Relaxed structures: I-42m Cu2ZnGeSe4(001) on Fd-3m Si(110)

2 cells of Cu2ZnGeSe4(001) on 3 of Si(110), with [010] along [001]; the film is strained by +3.6% and −2.4% in the plane and −0.7% along its normal. The learned potential PET-MAD placed the film on the substrate, for up to three pairs of terminations. DFT then relaxed up to 6 Å on each side of the interface, with the rest of the substrate held and the rest of the film rigid, and the same atoms of each slab alone.

The interface (16 Cu, 8 Ge, 6 H, 32 Se, 72 Si and 8 Zn atoms), relaxed in r2SCAN+rVV10:
142
Lattice="0 5.431 0 -11.5209 0 0 0 0 57.6" pbc="T T F"
H -11.513 2.223 6.545
H -7.673 2.223 6.545
H -3.832 2.223 6.545
H -9.589 4.58 6.545
H -5.749 4.58 6.545
H -1.909 4.58 6.545
Si -9.593 0.02 7.761
Si -5.753 0.02 7.761
Si -1.913 0.02 7.761
Si -11.513 1.355 7.762
Si -7.672 1.355 7.762
Si -3.832 1.355 7.762
Si -11.515 2.723 9.661
Si -7.675 2.723 9.661
Si -3.834 2.723 9.661
Si -9.594 4.077 9.66
Si -5.754 4.077 9.66
Si -1.914 4.077 9.66
Si -9.599 0.004 11.575
Si -5.758 0.004 11.575
Si -1.918 0.004 11.575
Si -11.517 1.359 11.574
Si -7.677 1.359 11.574
Si -3.836 1.359 11.574
Si -7.681 2.716 13.488
Si -3.84 2.716 13.488
Si 0 2.716 13.488
Si -9.601 4.073 13.488
Si -5.76 4.073 13.488
Si -1.92 4.073 13.488
Si -9.601 0 15.409
Si -5.76 0 15.409
Si -1.92 0 15.409
Si -7.681 1.358 15.409
Si -3.84 1.358 15.409
Si 0 1.358 15.409
Si -7.681 2.716 17.329
Si -3.84 2.716 17.329
Si 0 2.716 17.329
Si -9.601 4.073 17.329
Si -5.76 4.073 17.329
Si -1.92 4.073 17.329
Si -9.601 0 19.249
Si -5.76 0 19.249
Si -1.92 0 19.249
Si -7.681 1.358 19.249
Si -3.84 1.358 19.249
Si 0 1.358 19.249
Si -7.681 2.716 21.169
Si -3.84 2.716 21.169
Si 0 2.716 21.169
Si -9.601 4.073 21.169
Si -5.76 4.073 21.169
Si -1.92 4.073 21.169
Si -9.601 0 23.089
Si -5.76 0 23.089
Si -1.92 0 23.089
Si -7.681 1.358 23.089
Si -3.84 1.358 23.089
Si 0 1.358 23.089
Si -11.516 2.726 25.009
Si -7.678 2.718 24.995
Si -9.592 4.068 25.002
Si -5.742 4.078 25.012
Si -1.935 4.077 25.013
Si -3.838 2.704 25.051
Si -5.735 0.035 26.915
Si -1.92 0.019 26.922
Si -11.495 1.312 26.899
Si -7.681 1.345 26.898
Si -9.584 5.352 26.963
Si -3.828 1.434 27.069
Si -0.103 2.646 28.807
Si -7.571 2.583 28.9
Si -9.638 3.87 28.867
Si -1.821 4.243 28.926
Si -5.876 4.27 28.938
Si -3.788 2.999 28.951
Cu -1 0.699 30.035
Cu -6.807 0.759 30.279
Se -10.225 0.207 30.359
Se -2.854 1.909 30.989
Se -8.177 2.258 31.64
Se -5.475 4.722 31.619
Ge -1.099 3.664 32.248
Zn -9.739 0.764 32.834
Zn -3.994 0.778 32.888
Ge -6.852 3.502 33.095
Se -11.414 2.084 33.978
Se -2.506 4.73 34.083
Se -5.436 2.096 34.383
Se -8.422 4.772 34.354
Cu -1.157 0.713 35.504
Cu -9.96 3.285 35.48
Cu -6.931 0.711 35.601
Cu -3.938 3.524 35.556
Se -8.402 2.048 36.874
Se -2.641 2.048 36.874
Se -11.211 4.808 36.874
Se -5.451 4.808 36.874
Ge -9.806 0.712 38.309
Ge -4.046 0.712 38.309
Zn -6.926 3.428 38.302
Zn -1.166 3.428 38.302
Se -11.215 2.051 39.738
Se -5.455 2.051 39.738
Se -8.398 4.804 39.741
Se -2.637 4.804 39.741
Cu -6.926 0.714 41.061
Cu -1.165 0.714 41.061
Cu -9.808 3.426 41.084
Cu -4.048 3.426 41.084
Se -8.331 2.092 42.406
Se -2.571 2.092 42.406
Se -11.282 4.764 42.406
Se -5.521 4.764 42.406
Zn -9.807 0.712 43.834
Zn -4.046 0.712 43.834
Ge -6.926 3.427 43.841
Ge -1.165 3.427 43.841
Se -11.278 2.089 45.273
Se -5.517 2.089 45.273
Se -8.335 4.767 45.27
Se -2.575 4.767 45.27
Cu -6.928 0.711 46.616
Cu -1.167 0.711 46.616
Cu -9.806 3.429 46.593
Cu -4.045 3.429 46.593
Se -8.402 2.064 47.937
Se -2.642 2.064 47.937
Se -11.209 4.795 47.935
Se -5.449 4.795 47.935
Ge -9.805 0.713 49.368
Ge -4.045 0.713 49.368
Zn -6.927 3.429 49.425
Zn -1.166 3.429 49.425
Se -11.342 1.855 50.831
Se -5.582 1.855 50.831
Se -8.259 5.015 50.832
Se -2.499 5.015 50.832
Cu -9.805 3.439 51.054
Cu -4.044 3.439 51.054

The strained slab of I-42m Cu2ZnGeSe4(001) alone (16 Cu, 8 Ge, 32 Se and 8 Zn atoms), relaxed in r2SCAN+rVV10:
64
Lattice="0 5.431 0 -11.5209 0 0 0 0 33.6" pbc="T T F"
Cu -6.9 0.733 6.808
Cu -1.14 0.732 6.807
Se -8.445 2.315 7.035
Se -2.684 2.314 7.035
Se -11.115 4.583 7.035
Se -5.354 4.584 7.035
Zn -9.779 0.733 8.454
Zn -4.018 0.733 8.455
Ge -6.899 3.449 8.51
Ge -1.138 3.448 8.51
Se -11.26 2.094 9.943
Se -5.499 2.094 9.943
Se -8.299 4.802 9.943
Se -2.538 4.801 9.943
Cu -9.778 3.447 11.239
Cu -4.018 3.447 11.239
Cu -6.898 0.731 11.3
Cu -1.137 0.732 11.3
Se -8.374 2.066 12.603
Se -2.614 2.066 12.603
Se -11.184 4.825 12.603
Se -5.424 4.825 12.603
Ge -9.779 0.729 14.038
Ge -4.018 0.729 14.038
Zn -6.899 3.445 14.031
Zn -1.139 3.445 14.031
Se -11.188 2.069 15.467
Se -5.428 2.069 15.467
Se -8.37 4.822 15.471
Se -2.61 4.822 15.471
Cu -6.898 0.731 16.791
Cu -1.138 0.731 16.791
Cu -9.781 3.444 16.813
Cu -4.02 3.444 16.813
Se -8.304 2.11 18.135
Se -2.543 2.11 18.135
Se -11.255 4.781 18.135
Se -5.494 4.781 18.135
Zn -9.779 0.73 19.563
Zn -4.019 0.73 19.563
Ge -6.899 3.445 19.57
Ge -1.138 3.445 19.57
Se -11.251 2.106 21.002
Se -5.49 2.106 21.002
Se -8.308 4.784 20.999
Se -2.547 4.784 20.999
Cu -6.901 0.728 22.345
Cu -1.14 0.728 22.345
Cu -9.779 3.447 22.322
Cu -4.018 3.447 22.322
Se -8.375 2.081 23.666
Se -2.614 2.081 23.666
Se -11.182 4.813 23.664
Se -5.421 4.813 23.664
Ge -9.778 0.731 25.097
Ge -4.018 0.731 25.097
Zn -6.899 3.447 25.154
Zn -1.139 3.447 25.154
Se -11.315 1.872 26.56
Se -5.554 1.872 26.56
Se -8.232 5.032 26.561
Se -2.471 5.032 26.561
Cu -9.777 3.456 26.783
Cu -4.017 3.456 26.783
